Relaxed surfaces of SiFe5 (P-3m1)

Miller indices refer to the conventional cell with roughly a = 4.0 Å, c = 4.9 Å. A slab's termination, or an adsorbate's site, needn't be the most stable one. Unless it was free, the lattice is the bulk crystal's, which may come from another functional.

A (01-12) slab (25 Fe and 5 Si atoms, net moment 56.8 μB), relaxed in RPBE:
30
Lattice="4.0219 0 0 0 8.5362 0 0 0 22.2138" pbc="T T F"
Fe 2.011 2.918 7.046
Fe 0 1.443 7.051
Fe 0 4.329 7.073
Si 2.011 5.723 7.076
Fe 0 7.093 7.062
Fe 2.011 8.5 7.118
Fe 2.011 1.432 9.048
Fe 0 2.847 9.083
Fe 2.011 4.277 9.075
Fe 0 5.714 9.1
Fe 2.011 7.113 9.102
Si 0 8.52 9.107
Fe 2.011 0.018 11.089
Fe 0 1.424 11.102
Si 2.011 2.842 11.107
Fe 0 4.261 11.111
Fe 2.011 5.667 11.125
Fe 0 7.11 11.107
Fe 2.011 1.408 13.139
Fe 0 2.838 13.131
Si 0 5.701 13.107
Fe 2.011 7.108 13.111
Fe 0 8.507 13.114
Fe 2.011 4.253 13.166
Fe 0 1.355 15.141
Fe 2.011 5.721 15.096
Si 2.011 8.498 15.138
Fe 2.011 2.766 15.168
Fe 0 4.242 15.163
Fe 0 7.128 15.152

A (01-12) slab with CO2H added as an adsorbate (1 C, 50 Fe, 1 H, 2 O and 10 Si atoms, net moment 111.8 μB), relaxed in RPBE with the first 36 atoms held:
64
Lattice="8.0438 0 0 0 8.5362 0 0 0 22.2138" pbc="T T F"
Fe 0 1.443 5.801
Fe 4.022 1.443 5.801
Fe 2.011 2.918 5.796
Fe 6.033 2.918 5.796
Fe 0 4.329 5.823
Fe 4.022 4.329 5.823
Si 2.011 5.723 5.826
Si 6.033 5.723 5.826
Fe 0 7.093 5.812
Fe 4.022 7.093 5.812
Fe 2.011 8.5 5.868
Fe 6.033 8.5 5.868
Fe 2.011 1.432 7.798
Fe 6.033 1.432 7.798
Fe 0 2.847 7.833
Fe 4.022 2.847 7.833
Fe 2.011 4.277 7.825
Fe 6.033 4.277 7.825
Fe 0 5.714 7.85
Fe 4.022 5.714 7.85
Fe 2.011 7.113 7.852
Fe 6.033 7.113 7.852
Si 0 8.52 7.857
Si 4.022 8.52 7.857
Fe 2.011 0.018 9.839
Fe 6.033 0.018 9.839
Fe 0 1.424 9.852
Fe 4.022 1.424 9.852
Si 2.011 2.842 9.857
Si 6.033 2.842 9.857
Fe 0 4.261 9.861
Fe 4.022 4.261 9.861
Fe 2.011 5.667 9.875
Fe 6.033 5.667 9.875
Fe 0 7.11 9.857
Fe 4.022 7.11 9.857
Fe 0 8.516 11.848
Fe 4.023 8.511 11.846
Fe 2.013 1.41 11.891
Fe 6.032 1.418 11.875
Fe 0.005 2.846 11.892
Fe 4.018 2.84 11.875
Fe 6.037 4.249 11.91
Fe 2.007 4.254 11.938
Si 0 5.692 11.862
Si 4.021 5.69 11.857
Fe 2.01 7.096 11.88
Fe 6.033 7.103 11.858
Fe 6.028 5.698 13.825
Fe 4.038 1.33 13.862
Fe 8.028 1.342 13.873
Fe 2.044 2.704 13.946
Fe 6.019 2.793 13.894
Fe 3.994 4.254 13.905
Fe 2.035 5.804 13.896
Fe 4.04 7.164 13.877
Fe 8.023 7.158 13.864
Si 2.006 8.507 13.895
Si 6.032 8.513 13.861
Fe 0.001 4.241 13.97
C 2.795 4.315 15.444
O 1.464 4.301 15.476
H 4.275 4.358 16.622
O 3.301 4.347 16.71

A (01-12) slab with CO2H added as an adsorbate (1 C, 50 Fe, 1 H, 2 O and 10 Si atoms, net moment 112.3 μB), relaxed in RPBE with the first 36 atoms held:
64
Lattice="8.0438 0 0 0 8.5362 0 0 0 22.2138" pbc="T T F"
Fe 0 1.443 5.801
Fe 4.022 1.443 5.801
Fe 2.011 2.918 5.796
Fe 6.033 2.918 5.796
Fe 0 4.329 5.823
Fe 4.022 4.329 5.823
Si 2.011 5.723 5.826
Si 6.033 5.723 5.826
Fe 0 7.093 5.812
Fe 4.022 7.093 5.812
Fe 2.011 8.5 5.868
Fe 6.033 8.5 5.868
Fe 2.011 1.432 7.798
Fe 6.033 1.432 7.798
Fe 0 2.847 7.833
Fe 4.022 2.847 7.833
Fe 2.011 4.277 7.825
Fe 6.033 4.277 7.825
Fe 0 5.714 7.85
Fe 4.022 5.714 7.85
Fe 2.011 7.113 7.852
Fe 6.033 7.113 7.852
Si 0 8.52 7.857
Si 4.022 8.52 7.857
Fe 2.011 0.018 9.839
Fe 6.033 0.018 9.839
Fe 0 1.424 9.852
Fe 4.022 1.424 9.852
Si 2.011 2.842 9.857
Si 6.033 2.842 9.857
Fe 0 4.261 9.861
Fe 4.022 4.261 9.861
Fe 2.011 5.667 9.875
Fe 6.033 5.667 9.875
Fe 0 7.11 9.857
Fe 4.022 7.11 9.857
Fe 0 8.514 11.847
Fe 2.005 1.419 11.885
Fe 6.039 1.42 11.886
Fe 4.022 2.836 11.882
Fe 0 2.853 11.918
Fe 2.015 4.248 11.925
Fe 6.029 4.248 11.925
Si 0 5.668 11.856
Si 4.022 5.702 11.855
Fe 2.007 7.111 11.851
Fe 6.037 7.111 11.85
Fe 4.022 8.516 11.851
Fe 2.047 5.745 13.823
Fe 5.996 5.747 13.822
Fe 0 1.292 13.92
Fe 4.022 1.365 13.874
Fe 2.008 2.751 13.943
Fe 6.036 2.752 13.946
Fe 4.022 4.239 13.907
Fe 0 7.119 13.851
Fe 4.022 7.167 13.889
Si 2.007 8.508 13.869
Si 6.037 8.507 13.869
Fe -0.001 4.36 14.013
C 8.033 2.202 15.634
O 8.016 3.485 15.798
H 0.006 0.585 16.6
O 8.038 1.537 16.817

A (01-12) slab with CO2H added as an adsorbate (1 C, 50 Fe, 1 H, 2 O and 10 Si atoms, net moment 112.7 μB), relaxed in RPBE with the first 36 atoms held:
64
Lattice="8.0438 0 0 0 8.5362 0 0 0 22.2138" pbc="T T F"
Fe 0 1.443 5.801
Fe 4.022 1.443 5.801
Fe 2.011 2.918 5.796
Fe 6.033 2.918 5.796
Fe 0 4.329 5.823
Fe 4.022 4.329 5.823
Si 2.011 5.723 5.826
Si 6.033 5.723 5.826
Fe 0 7.093 5.812
Fe 4.022 7.093 5.812
Fe 2.011 8.5 5.868
Fe 6.033 8.5 5.868
Fe 2.011 1.432 7.798
Fe 6.033 1.432 7.798
Fe 0 2.847 7.833
Fe 4.022 2.847 7.833
Fe 2.011 4.277 7.825
Fe 6.033 4.277 7.825
Fe 0 5.714 7.85
Fe 4.022 5.714 7.85
Fe 2.011 7.113 7.852
Fe 6.033 7.113 7.852
Si 0 8.52 7.857
Si 4.022 8.52 7.857
Fe 2.011 0.018 9.839
Fe 6.033 0.018 9.839
Fe 0 1.424 9.852
Fe 4.022 1.424 9.852
Si 2.011 2.842 9.857
Si 6.033 2.842 9.857
Fe 0 4.261 9.861
Fe 4.022 4.261 9.861
Fe 2.011 5.667 9.875
Fe 6.033 5.667 9.875
Fe 0 7.11 9.857
Fe 4.022 7.11 9.857
Si 0.005 5.7 11.839
Fe 2.021 7.105 11.842
Fe 6.03 7.105 11.849
Fe 4.023 8.518 11.836
Fe 2.019 1.426 11.908
Fe 6.031 1.415 11.875
Fe 0.016 2.831 11.883
Fe 4.015 2.865 11.921
Fe 2.007 4.24 11.935
Fe 6.043 4.248 11.916
Si 4.024 5.655 11.873
Fe 0.005 8.509 11.854
Fe 4.025 1.321 13.84
Fe 2.013 5.747 13.811
Fe 6.065 5.732 13.816
Fe 4.047 7.138 13.845
Fe 0.011 1.337 13.869
Fe 6.054 2.754 13.894
Fe 0.005 4.258 13.882
Fe 0.001 7.126 13.891
Si 2.012 8.461 13.853
Si 6.052 8.505 13.869
Fe 2.011 2.758 14.078
Fe 4.046 4.294 14.103
O 2.169 2.779 16.107
O 3.932 4.209 16.092
C 3.049 3.495 16.674
H 3.056 3.507 17.78

A (01-12) slab with CO2H added as an adsorbate (1 C, 50 Fe, 1 H, 2 O and 10 Si atoms, net moment 112.3 μB), relaxed in RPBE with the first 36 atoms held:
64
Lattice="8.0438 0 0 0 8.5362 0 0 0 22.2138" pbc="T T F"
Fe 0 1.443 5.801
Fe 4.022 1.443 5.801
Fe 2.011 2.918 5.796
Fe 6.033 2.918 5.796
Fe 0 4.329 5.823
Fe 4.022 4.329 5.823
Si 2.011 5.723 5.826
Si 6.033 5.723 5.826
Fe 0 7.093 5.812
Fe 4.022 7.093 5.812
Fe 2.011 8.5 5.868
Fe 6.033 8.5 5.868
Fe 2.011 1.432 7.798
Fe 6.033 1.432 7.798
Fe 0 2.847 7.833
Fe 4.022 2.847 7.833
Fe 2.011 4.277 7.825
Fe 6.033 4.277 7.825
Fe 0 5.714 7.85
Fe 4.022 5.714 7.85
Fe 2.011 7.113 7.852
Fe 6.033 7.113 7.852
Si 0 8.52 7.857
Si 4.022 8.52 7.857
Fe 2.011 0.018 9.839
Fe 6.033 0.018 9.839
Fe 0 1.424 9.852
Fe 4.022 1.424 9.852
Si 2.011 2.842 9.857
Si 6.033 2.842 9.857
Fe 0 4.261 9.861
Fe 4.022 4.261 9.861
Fe 2.011 5.667 9.875
Fe 6.033 5.667 9.875
Fe 0 7.11 9.857
Fe 4.022 7.11 9.857
Fe 6.03 7.101 11.847
Fe 4.019 8.512 11.835
Fe 8.04 8.524 11.824
Fe 2.002 1.411 11.875
Fe 6.031 1.419 11.872
Fe 4.01 2.848 11.898
Fe 0.005 2.854 11.895
Fe 6.03 4.25 11.917
Si 0 5.681 11.869
Si 4.017 5.678 11.862
Fe 2.014 7.094 11.873
Fe 2.008 4.256 11.986
Fe 6.026 5.712 13.814
Fe 8.006 7.202 13.81
Fe 4.046 1.296 13.852
Fe 8.018 1.334 13.87
Fe 2.011 2.636 13.946
Fe 6.028 2.781 13.883
Fe 1.976 5.858 13.922
Fe 4.028 7.147 13.868
Si 2.004 8.512 13.87
Si 6.022 8.502 13.863
Fe 0.026 4.213 14.019
Fe 4.012 4.272 14.004
O 2.915 3.525 15.579
O 1.098 4.973 15.587
C 1.629 3.769 15.83
H 1.181 3.197 16.653

A (01-12) slab (50 Fe and 10 Si atoms, net moment 113.1 μB), relaxed in RPBE with the first 36 atoms held:
60
Lattice="8.0438 0 0 0 8.5362 0 0 0 22.2138" pbc="T T F"
Fe 0 1.443 5.801
Fe 4.022 1.443 5.801
Fe 2.011 2.918 5.796
Fe 6.033 2.918 5.796
Fe 0 4.329 5.823
Fe 4.022 4.329 5.823
Si 2.011 5.723 5.826
Si 6.033 5.723 5.826
Fe 0 7.093 5.812
Fe 4.022 7.093 5.812
Fe 2.011 8.5 5.868
Fe 6.033 8.5 5.868
Fe 2.011 1.432 7.798
Fe 6.033 1.432 7.798
Fe 0 2.847 7.833
Fe 4.022 2.847 7.833
Fe 2.011 4.277 7.825
Fe 6.033 4.277 7.825
Fe 0 5.714 7.85
Fe 4.022 5.714 7.85
Fe 2.011 7.113 7.852
Fe 6.033 7.113 7.852
Si 0 8.52 7.857
Si 4.022 8.52 7.857
Fe 2.011 0.018 9.839
Fe 6.033 0.018 9.839
Fe 0 1.424 9.852
Fe 4.022 1.424 9.852
Si 2.011 2.842 9.857
Si 6.033 2.842 9.857
Fe 0 4.261 9.861
Fe 4.022 4.261 9.861
Fe 2.011 5.667 9.875
Fe 6.033 5.667 9.875
Fe 0 7.11 9.857
Fe 4.022 7.11 9.857
Fe 2.014 1.41 11.891
Fe 6.035 1.408 11.887
Fe 0.002 2.838 11.88
Fe 4.026 2.84 11.882
Fe 2.013 4.252 11.915
Fe 6.038 4.253 11.915
Si 0.003 5.699 11.852
Si 4.025 5.696 11.856
Fe 2.014 7.107 11.862
Fe 6.035 7.107 11.862
Fe 0.002 8.507 11.864
Fe 4.024 8.508 11.861
Fe 2.018 5.721 13.844
Fe 6.04 5.721 13.848
Fe 0.008 1.355 13.889
Fe 4.025 1.355 13.888
Fe 2.016 2.765 13.923
Fe 6.038 2.761 13.917
Fe 0.007 4.243 13.907
Fe 4.029 4.243 13.92
Fe 0.006 7.125 13.902
Fe 4.029 7.129 13.9
Si 2.016 8.495 13.889
Si 6.04 8.503 13.888
